Computed properties of Nb6PtSn (Pm-3)

Nb6PtSn was built from Nb6IrSn (Pm-3; itself a constructed crystal) by replacing Ir by Pt.

How was it computed?
r2SCAN: meta-GGA DFT (our DFT code), gave the structure
HSE06: hybrid DFT (our DFT code), relaxed for itself
PBEsol: plane-wave DFT (our DFT code), relaxed for itself

Computing times, on virtual CPUs of a shared AMD EPYC server
Method | k-points | One run
r2SCAN (our DFT code) | 7×7×7 | 44 s on 1 CPU
PBEsol (our DFT code) | 7×7×7 | 24 s on 1 CPU
r2SCAN+SOC (our DFT code) | 7×7×7 | 74 s on 1 CPU
OFR2 (VASP) | 7×7×7 | not given
HSEsol (our DFT code) | 6×6×6 | 56 s on 4 CPUs
HSE06 (our DFT code) | 6×6×6 | 59 s on 4 CPUs
One run is the wall time to compute the 8-atom cell from scratch, at fixed geometry with those k-points, plus any analysis of its bands, orbitals and charges, which differs between methods.

HSE06 tends to make a metal's bands too wide and its moments too large, so a GGA is often nearer to measurement. The density of states is a broadened average over interpolated bands, and can be 20% or more from the value at the Fermi level itself.

Where are the atoms?
The crystal is cubic (Pm-3). Its primitive cell in fractional coordinates:
a, b, c = 5.235, 5.235, 5.235 Å; α, β, γ = 90°, 90°, 90°
Nb 0.2425 0 0.5
Nb 0.7575 0 0.5
Nb 0.5 0.2425 0
Nb 0.5 0.7575 0
Nb 0 0.5 0.2425
Nb 0 0.5 0.7575
Sn 0.5 0.5 0.5
Pt 0 0 0

What is known of its stability?
At 0 K, PBEsol finds an imaginary vibration in a supercell of 64 atoms, which may only come from too few k-points, though PBEsol in the program GPAW finds no imaginary vibration at the zone centre.

What does the calculation predict?
Property | Method and value
Formation energy (eV/atom) | r2SCAN gives −0.302, HSE06 gives −0.327, PBEsol gives −0.291
Volume per atom (Å³) | r2SCAN gives 17.93, HSE06 gives 17.68, PBEsol gives 17.50
Bulk modulus (GPa) | PBEsol gives 196
Density of states at E_F (states/eV per atom) | r2SCAN gives 1.40, HSE06 gives 1.16, PBEsol gives 1.44
Shear modulus (GPa) | PBEsol gives 68
Debye temperature from elasticity (K) | PBEsol gives 331

It has no band gap in r2SCAN, and the states at the Fermi level are mainly Nb d. It has none in HSEsol or HSE06 either.